Relaxed point defects in KCo2Si2 (I4/mmm)

Each is one defect in a periodic cell, named by the atoms that it adds and removes. Nearby atoms may have rearranged, and its site needn't be the most stable one. Unless it was free, the lattice is the bulk crystal's, which may come from another functional.

One K vacancy (Co24K11Si24), relaxed in r2SCAN:
59
Lattice="7.7207 -7.7207 0 -1.9302 -9.6509 -6.1826 -3.8603 27.0224 0" pbc="T T T"
Si 0 0 -4.258
Si 3.851 -11.59 -4.153
Si 3.837 -7.729 -4.189
Si -0.009 -3.884 -4.189
Si 3.86 -3.86 -4.181
Si 3.884 0.009 -4.189
Si 0.009 3.884 -4.189
Si -3.851 11.59 -4.153
Si 0.029 7.749 -4.115
Si 0.022 11.559 -4.096
Si -3.883 15.464 -4.096
Si -3.889 19.273 -4.115
Co 5.796 -7.722 -3.174
Co -0.002 -1.924 -3.174
Co 1.924 0.002 -3.174
Co 0.002 1.924 -3.174
Co 5.792 -11.576 -3.099
Co 3.865 -9.649 -3.099
Co 3.861 -5.795 -3.118
Co 1.926 -3.86 -3.118
Co 3.86 -1.926 -3.118
Co 3.856 1.929 -3.099
Co -1.926 3.86 -3.118
Co 1.929 3.856 -3.099
Co 0.002 5.795 -3.083
Co 3.856 5.791 -3.065
Co -1.925 7.722 -3.083
Co -1.929 11.577 -3.065
Co 0.005 13.51 -3.065
Co -1.931 15.446 -3.065
Co -1.935 19.3 -3.083
Co -3.862 21.227 -3.083
Co 1.928 7.727 -3.008
Co 0.006 9.649 -3.008
Co 1.932 11.575 -3.008
Co -3.866 17.373 -3.008
Si 5.819 -9.622 -2.068
Si 5.813 -5.813 -2.086
Si 1.908 -1.908 -2.086
Si 1.902 1.902 -2.068
Si 5.782 -1.939 -2.029
Si 1.921 5.767 -1.993
Si -1.954 9.642 -1.993
Si -1.93 13.511 -2.001
Si 1.939 13.535 -1.993
Si -1.906 17.38 -1.993
Si -1.921 21.241 -2.029
Si 1.93 9.651 -1.925
K 3.86 -3.86 0
K 3.751 -0.018 0
K -0.018 3.751 0
K 3.835 3.835 0
K -0.037 7.684 0
K 3.877 7.704 0
K -0.016 11.597 0
K 3.897 11.618 0
K 0.025 15.467 0
K 3.878 15.551 0
K 0.109 19.319 0

One Co vacancy (Co23K12Si24), relaxed in r2SCAN:
59
Lattice="7.7207 -7.7207 0 -1.9302 -9.6509 -6.1826 -3.8603 27.0224 0" pbc="T T T"
K -1.924 -5.807 -6.162
K 1.924 9.667 -6.162
K 1.864 -9.607 -6.136
K 1.877 -5.822 -6.139
K -1.877 9.682 -6.139
K -1.864 13.467 -6.136
Si 3.839 -11.531 -4.227
Si 3.838 -7.721 -4.165
Si 0.038 -3.797 -4.221
Si 3.858 -3.839 -4.197
Si 3.863 -0.021 -4.197
Si -0.038 7.658 -4.221
Si -3.838 11.582 -4.165
Si -3.839 15.391 -4.227
Si 0.001 -0.009 -4.127
Si -0.001 3.869 -4.127
Si 0.181 11.573 -3.713
Si -4.042 19.309 -3.713
Co 5.797 -11.572 -3.175
Co 1.924 7.712 -3.175
Co 3.867 -9.645 -3.091
Co 5.781 -7.73 -3.091
Co 3.859 -5.78 -3.121
Co 0.102 -5.688 -3.091
Co 1.949 -3.842 -3.091
Co 0.011 -1.931 -3.062
Co 3.86 -1.93 -3.091
Co 1.942 -0.012 -3.091
Co 0 1.93 -3.091
Co 3.861 1.919 -3.121
Co -1.942 3.872 -3.091
Co 1.94 3.87 -3.091
Co -0.011 5.792 -3.062
Co 3.854 5.784 -3.091
Co -1.949 7.702 -3.091
Co -0.102 9.548 -3.091
Co -0.089 13.6 -3.091
Co -1.93 15.441 -3.091
Co -3.772 17.283 -3.091
Co -1.939 11.574 -3.007
Co -1.922 19.308 -3.007
Si 1.923 9.832 -2.469
Si 1.938 13.33 -2.469
Si 5.782 -5.789 -2.056
Si 1.939 1.929 -2.056
Si 1.951 -1.933 -1.985
Si 5.769 -1.928 -1.985
Si 1.931 5.813 -2.017
Si -1.993 9.612 -1.961
Si -1.98 13.532 -1.955
Si 1.929 17.349 -2.017
Si -1.88 17.351 -1.955
Si -1.867 21.27 -1.961
K 0.031 7.774 -0.044
K 3.817 7.787 -0.047
K 0.016 11.575 -0.021
K 3.844 11.587 -0.021
K 0.044 15.375 -0.047
K 3.829 15.388 -0.044

One Si vacancy (Co24K12Si23, net moment 4.1 μB), relaxed in r2SCAN:
59
Lattice="7.7207 -7.7207 0 -1.9302 -9.6509 -6.1826 -3.8603 27.0224 0" pbc="T T T"
Si 0.016 -7.705 -4.25
Si -0.016 7.705 -4.25
Si -0.015 11.596 -4.263
Si -3.845 15.426 -4.263
Si 3.849 -11.592 -4.165
Si 3.86 -3.86 -4.165
Si -3.849 11.592 -4.165
Si 3.845 -7.724 -4.145
Si -0.003 -3.876 -4.145
Si 0 0 -4.059
Si 3.876 0.003 -4.145
Si 0.003 3.876 -4.145
Co 5.768 -7.724 -3.054
Co 3.853 -5.79 -3.083
Co 1.931 -3.867 -3.083
Co -0.003 -1.953 -3.054
Co 3.867 -1.931 -3.083
Co 1.953 0.003 -3.054
Co 3.898 1.942 -3.088
Co 0.003 1.953 -3.054
Co -1.931 3.867 -3.083
Co 1.942 3.898 -3.088
Co 0.008 5.826 -3.094
Co 3.865 5.822 -3.112
Co -1.895 7.728 -3.094
Co 1.935 7.885 -3.117
Co 0.164 9.656 -3.117
Co 1.925 11.417 -3.117
Co -1.899 11.585 -3.112
Co -0.004 13.48 -3.112
Co -1.961 15.437 -3.112
Co 1.918 15.404 -3.088
Co -4.025 17.367 -3.117
Co -0.038 17.359 -3.088
Co -1.966 19.294 -3.094
Co -3.868 21.196 -3.094
Si 5.78 -5.78 -2.003
Si 1.941 -1.941 -2.003
Si 5.799 -1.922 -2.008
Si 1.958 1.958 -2.026
Si 1.942 5.862 -2.043
Si -1.859 9.663 -2.043
Si 1.919 13.44 -2.043
Si -1.93 13.511 -2.023
Si 1.902 17.344 -2.026
Si -2.001 17.36 -2.043
Si -1.938 21.224 -2.008
K 0 0 -0.05
K 3.86 -3.86 -0.019
K 3.894 0.017 -0.029
K 0.017 3.894 -0.029
K 3.877 3.877 -0.016
K 0.042 7.762 -0.002
K 3.826 7.755 -0.002
K 0.034 11.547 -0.002
K 3.819 11.539 -0.002
K -0.017 15.425 -0.016
K 3.844 15.407 -0.029
K -0.034 19.285 -0.029
